Relaxed structures: P-4m2 Ga2AsP(112) [zincblende (110)] on Ia-3 Dy2O3(110)

2 cells of Ga2AsP(112) on 1 of Dy2O3(110), with [02-1] along [1-1-1]; the film is strained by −4.5% and −4.7% in the plane and +3.0% along its normal. The learned potential PET-MAD placed the film on the substrate, for up to three pairs of terminations. DFT then relaxed up to 6 Å on each side of the interface, with the rest of the substrate held and the rest of the film rigid, and the same atoms of each slab alone.

The strained slab of P-4m2 Ga2AsP(112) [zincblende (110)] alone (24 As, 48 Ga and 24 P atoms), relaxed in r2SCAN+rVV10:
96
Lattice="9.1537 0 0 -3.0512 8.6302 0 0 0 36" pbc="T T F"
As 2.326 0.219 6.552
As 5.378 4.534 6.552
P -0.629 2.377 6.682
P 2.422 6.692 6.682
Ga 4.566 0.063 7.277
Ga 1.561 2.319 7.32
Ga -1.536 4.378 7.277
Ga 4.612 6.634 7.32
Ga 7.899 1.501 8.785
Ga 4.821 3.742 8.838
Ga 1.796 5.816 8.785
Ga -1.282 8.057 8.838
As 5.529 1.471 8.936
As -0.574 5.786 8.936
P 2.512 3.628 8.964
P 5.564 7.943 8.964
P 2.492 0.384 10.897
As -0.592 2.519 10.905
Ga 1.772 2.572 10.924
P 5.543 4.699 10.897
As 2.46 6.834 10.905
Ga 4.824 6.887 10.924
Ga 4.796 0.46 11
Ga -1.306 4.775 11
P 5.552 1.491 12.949
Ga 4.838 3.681 12.904
P -0.551 5.806 12.949
Ga -1.265 7.996 12.904
Ga 7.852 1.535 13
As 2.486 3.617 12.954
Ga 1.749 5.851 13
As 5.537 7.932 12.954
Ga 4.83 0.45 14.923
Ga -1.272 4.765 14.923
As 2.478 0.386 14.973
P -0.559 2.575 14.969
Ga 1.741 2.62 15.019
As 5.529 4.701 14.973
P 2.493 6.891 14.969
Ga 4.793 6.935 15.019
Ga 7.874 1.535 16.942
Ga 1.771 5.85 16.942
As 5.522 1.471 16.993
P 2.485 3.66 16.988
Ga 4.785 3.704 17.038
As -0.581 5.786 16.993
Ga -1.318 8.019 17.038
P 5.536 7.975 16.988
P 2.477 0.429 19.007
As -0.589 2.555 19.012
Ga 1.763 2.619 18.962
P 5.528 4.744 19.007
As 2.462 6.87 19.012
Ga 4.815 6.934 18.962
Ga 4.777 0.473 19.058
Ga -1.325 4.788 19.058
P 5.52 1.513 21.027
As 2.455 3.639 21.031
Ga 4.807 3.703 20.981
P -0.582 5.828 21.027
Ga -1.296 8.018 20.981
As 5.506 7.954 21.031
Ga 7.82 1.558 21.077
Ga 1.718 5.873 21.077
Ga 4.799 0.472 23
P -0.59 2.598 23.046
Ga -1.304 4.787 23
P 2.461 6.913 23.046
As 2.447 0.408 23.051
Ga 1.71 2.642 23.096
As 5.498 4.723 23.051
Ga 4.761 6.957 23.096
Ga 7.85 1.539 25
Ga 1.747 5.854 25
As 5.487 1.46 25.087
P 2.441 3.652 25.092
Ga 4.743 3.7 25.075
As -0.616 5.776 25.087
Ga -1.359 8.015 25.075
P 5.492 7.967 25.092
P 2.442 0.43 27.029
P 5.494 4.745 27.029
As -0.593 2.562 27.057
As 2.458 6.878 27.057
Ga 4.742 0.485 27.206
Ga 1.78 2.64 27.157
Ga -1.361 4.8 27.206
Ga 4.831 6.955 27.157
Ga 7.55 1.192 28.713
Ga 4.576 3.409 28.674
Ga 1.448 5.508 28.713
Ga -1.527 7.724 28.674
P 5.361 1.367 29.311
P -0.741 5.682 29.311
As 2.341 3.448 29.431
As 5.392 7.763 29.431

The interface (24 As, 40 Dy, 48 Ga, 60 O and 24 P atoms), relaxed in r2SCAN+rVV10:
196
Lattice="9.1537 0 0 -3.0512 8.6302 0 0 0 56" pbc="T T F"
O 5.145 0.819 7.15
Dy 1.732 5.115 7.194
O 3.921 5.131 7.233
O 5.414 7.994 7.161
Dy 4.372 2.923 7.395
O -0.434 5.513 7.359
Dy -1.75 7.255 7.412
O 2.042 3.065 7.483
O 6.482 3.267 7.546
Dy 7.298 1.181 7.572
Dy 4.388 6.594 8.776
O -0.758 8.537 8.78
O 2.034 6.392 8.906
Dy -1.495 4.277 9.031
O -0.49 2.267 9.065
Dy 1.499 8.612 9.097
O 6.594 6.322 9.184
O 6.784 0.093 9.432
Dy 1.683 2.012 9.383
O 4.015 2.174 9.422
O 6.587 3.245 10.846
O 4.064 5.603 10.823
Dy -1.329 7.393 10.797
O -0.474 5.253 10.929
Dy 7.806 1.363 11.009
Dy 1.725 5.671 11.024
O 2.048 3.466 11.094
O 0.847 0.788 11.184
Dy 4.392 3.39 11.247
O 0.833 7.826 11.168
Dy 7.432 4.454 12.638
O -2.324 6.708 12.648
O 3.904 8.624 12.559
O 3.779 1.839 12.791
Dy 1.526 2.158 12.879
Dy 4.577 6.473 12.879
O -0.727 2.476 12.968
O 2.324 6.237 13.11
Dy 1.722 8.491 13.12
O 5.25 4.321 13.199
Dy 7.825 0.94 14.507
O 2.199 3.51 14.582
O -0.852 5.114 14.593
O 0.997 0.856 14.671
Dy 4.38 2.958 14.748
Dy -1.722 7.273 14.748
O 0.475 7.698 14.824
O 5.628 1.086 14.913
O 5.106 7.374 14.902
Dy 1.329 5.533 14.988
O 5.375 4.233 16.296
O 8.157 2.112 16.385
Dy 1.329 2.297 16.375
O 2.577 6.612 16.528
Dy 4.577 0 16.616
Dy -1.526 4.315 16.616
O 3.526 2.018 16.705
O -2.054 6.518 16.847
O 0.727 4.397 16.936
Dy 4.774 6.334 16.857
Dy 4.774 3.097 18.244
O 0.997 1.256 18.33
O 0.475 7.545 18.32
O 5.628 0.932 18.408
Dy 7.825 1.357 18.485
Dy 1.722 5.672 18.485
O 6.955 3.516 18.639
O 3.904 5.12 18.65
O 5.106 7.774 18.561
Dy -1.722 7.691 18.725
O 0.825 4.285 20.008
Dy 4.386 0.14 20.121
O 3.79 2.39 20.14
O 6.826 6.161 20.278
Dy 1.524 2.137 20.37
Dy 4.583 6.482 20.355
O 2.341 6.794 20.39
O 8.397 1.898 20.603
Dy -1.331 4.174 20.585
O -0.865 8.61 20.639
Dy 1.754 5.254 21.93
O 5.285 0.855 22.086
O 4.1 5.154 22.112
O 5.24 7.799 22.161
Dy 4.384 2.959 22.256
Dy -1.722 7.305 22.254
O 2.138 3.071 22.353
O 6.59 3.437 22.371
O -0.472 5.449 22.367
Dy 7.482 1.234 22.549
O 2.361 0.122 23.471
O 2.161 6.627 23.485
O -0.311 2.494 23.698
Dy 4.309 6.584 23.851
Dy -1.433 4.324 23.977
Dy 1.483 8.569 23.991
Dy 1.726 1.97 24.23
O 6.545 6.249 24.43
O 6.769 0.025 24.524
O 3.981 2.175 24.457
Ga -2.041 6.973 26.137
Ga 4.348 2.82 26.225
P 3.417 4.921 26.152
As 0.345 6.966 26.155
P 0.392 0.543 26.304
Ga 7.263 0.59 26.276
As 6.683 2.877 26.269
Ga 1.247 4.925 26.801
As 3.451 1.594 28.185
Ga 4.094 5.868 28.242
As 6.457 5.909 28.247
P 3.358 8.058 28.204
Ga 1.083 1.452 28.303
Ga 1.043 7.93 28.314
Ga 7.176 3.669 28.44
P 0.34 3.649 28.454
Ga 7.129 0.413 30.236
Ga 4.121 2.543 30.333
Ga 1.088 4.788 30.35
As 3.438 4.816 30.315
P 0.321 6.957 30.322
As 0.343 0.483 30.358
P 6.423 2.605 30.358
Ga -1.988 6.874 30.354
P 3.385 1.542 32.346
Ga 7.15 3.668 32.3
P 6.436 5.858 32.346
Ga 1.047 7.983 32.3
Ga 1.085 1.498 32.396
As 0.348 3.732 32.351
Ga 4.136 5.813 32.396
As 3.399 8.047 32.351
Ga 4.106 2.583 34.32
Ga -1.996 6.898 34.32
Ga 7.195 0.414 34.416
P 0.341 0.458 34.365
As 6.458 2.647 34.37
Ga 1.093 4.729 34.416
P 3.393 4.773 34.365
As 0.356 6.962 34.37
Ga 1.063 1.499 36.339
Ga 4.114 5.814 36.339
As 3.415 1.563 36.389
Ga 7.203 3.645 36.435
P 0.349 3.689 36.385
As 6.466 5.878 36.389
Ga 1.101 7.96 36.435
P 3.4 8.004 36.385
Ga 7.173 0.415 38.358
As 0.372 0.479 38.409
P 6.46 2.605 38.404
Ga 1.071 4.73 38.358
As 3.423 4.794 38.409
P 0.357 6.92 38.404
Ga 4.16 2.56 38.455
Ga -1.943 6.875 38.455
P 3.416 1.52 40.423
Ga 7.181 3.646 40.378
As 0.379 3.709 40.428
P 6.467 5.836 40.423
Ga 1.079 7.961 40.378
As 3.431 8.025 40.428
Ga 1.116 1.476 40.474
Ga 4.167 5.791 40.474
P 0.373 0.436 42.443
Ga 4.138 2.561 42.397
As 6.49 2.625 42.447
P 3.424 4.751 42.443
Ga -1.965 6.876 42.397
As 0.387 6.94 42.447
Ga 7.226 0.392 42.493
Ga 1.124 4.707 42.493
Ga 1.087 1.495 44.397
Ga 4.138 5.81 44.397
As 3.45 1.573 44.484
Ga 7.245 3.649 44.471
P 0.393 3.697 44.489
As 6.501 5.888 44.484
Ga 1.142 7.964 44.471
P 3.445 8.012 44.489
P 6.494 2.604 46.426
P 0.392 6.919 46.426
As 0.376 0.471 46.453
As 3.427 4.786 46.453
Ga 7.157 0.393 46.554
Ga 4.195 2.548 46.602
Ga 1.054 4.708 46.554
Ga -1.908 6.863 46.602
Ga 1.386 1.841 48.109
Ga 7.412 3.939 48.071
Ga 4.437 6.156 48.109
Ga 1.31 8.255 48.071
P 3.575 1.667 48.708
P 6.626 5.982 48.708
As 0.493 3.901 48.828
As 3.544 8.216 48.828
